Relaxed surfaces of Ta4Re4V2O29 (C2)

Miller indices refer to the conventional cell with roughly a = 9.0 Å, b = 5.2 Å, c = 22.4 Å, beta = 97.6°. A slab's termination, or an adsorbate's site, needn't be the most stable one. Unless it was free, the lattice is the bulk crystal's, which may come from another functional.

A (001) slab (29 O, 4 Re, 4 Ta and 2 V atoms), relaxed in r2SCAN+rVV10:
39
Lattice="5.1931 0 0 2.5733 4.5107 0 0 0 37.0902" pbc="T T F"
O 5.21 3.163 7.486
V 5.251 3.169 9.053
O 2.082 0.174 9.686
O 4.293 1.838 9.721
O 1.711 2.944 9.667
Ta 2.673 1.711 10.7
O 3.805 0.439 11.983
O 1.179 1.155 11.983
O 3.122 3.12 12.003
Re 5.236 0.139 12.953
O 5.02 1.449 14.148
O 6.868 3.459 14.117
O 4.337 4.075 14.082
Re 5.369 3.241 15.276
O 1.251 2.028 16.232
O 3.931 2.74 16.243
O 3.247 0.108 16.25
Ta 2.677 1.761 17.525
O 1.781 0.425 18.545
O 4.334 1.436 18.541
O 2.21 3.219 18.549
Ta 0.176 0.308 19.565
O 3.903 3.505 20.84
O 6.471 4.215 20.847
O 5.844 1.679 20.858
Re 5.323 3.215 21.814
O 1.859 2.629 22.943
O 2.537 0.013 23.009
O 4.391 2.02 22.973
Re 2.89 1.792 24.138
O 3.968 0.595 25.087
O 1.444 1.309 25.107
O 3.339 3.185 25.107
Ta 0.221 0.287 26.39
O 1.849 0.039 27.404
O 4.82 1.734 27.423
O 7.075 3.454 27.369
V 5.444 3.281 28.037
O 5.47 3.313 29.604

A (001) slab (58 O, 8 Re, 8 Ta and 4 V atoms), relaxed in r2SCAN+rVV10 with the first 42 atoms held:
78
Lattice="5.1931 0 0 2.5733 4.5107 0 0 0 59.2656" pbc="T T F"
O 1.779 0.428 18.545
O 4.332 1.44 18.544
O 2.208 3.222 18.547
Ta 5.367 0.31 19.566
O 3.904 3.506 20.838
O 6.472 4.215 20.849
O 5.843 1.68 20.86
Re 5.322 3.215 21.815
O 1.855 2.629 22.948
O 2.534 0.016 23.007
O 4.388 2.023 22.973
Re 2.887 1.79 24.139
O 3.969 0.592 25.082
O 1.448 1.303 25.112
O 3.338 3.18 25.112
Ta 0.216 0.281 26.389
O 1.83 0.008 27.417
O 4.84 1.735 27.42
O 7.046 3.471 27.372
V 5.435 3.275 28.062
O 2.859 1.79 29.625
O 5.46 3.301 29.64
V 2.894 1.799 31.204
O 4.526 1.553 31.846
O 2.324 3.311 31.849
O 1.925 0.497 31.893
Ta 0.313 0.338 32.876
O 5.95 1.742 34.183
O 4.015 3.573 34.154
O 6.582 4.285 34.153
Re 5.446 3.276 35.127
O 2.655 0.077 36.318
O 4.5 2.088 36.293
O 1.969 2.704 36.258
Re 3.002 1.868 37.451
O 4.077 0.654 38.406
O 1.563 1.363 38.416
O 3.452 3.243 38.428
Ta 0.309 0.389 39.7
O 1.965 0.065 40.719
O 5.034 1.848 40.722
O 7.178 3.564 40.721
O 5.211 3.165 7.483
V 5.251 3.173 9.05
O 2.083 0.178 9.681
O 4.293 1.841 9.718
O 1.711 2.948 9.664
Ta 2.673 1.715 10.696
O 3.804 0.443 11.98
O 1.179 1.158 11.98
O 3.122 3.124 12
Re 5.236 0.143 12.95
O 5.02 1.452 14.145
O 6.867 3.463 14.115
O 4.336 4.078 14.08
Re 5.368 3.244 15.274
O 3.245 0.111 16.25
O 1.251 2.031 16.23
O 3.931 2.741 16.241
Ta 2.676 1.764 17.524
Ta 5.573 3.447 41.742
O 3.474 0.306 43.036
O 1.534 2.133 43.016
O 4.102 2.841 43.024
Re 2.954 1.842 43.991
O 4.682 1.256 45.121
O 2.021 0.648 45.151
O 2.74 3.151 45.186
Re 0.52 0.42 46.316
O 6.162 1.812 47.285
O 4.171 3.733 47.265
O 6.841 4.447 47.286
Ta 5.617 3.425 48.569
O 4.704 2.08 49.547
O 2.449 0.361 49.601
O 2.051 3.176 49.584
V 3.074 1.908 50.215
O 3.1 1.939 51.782
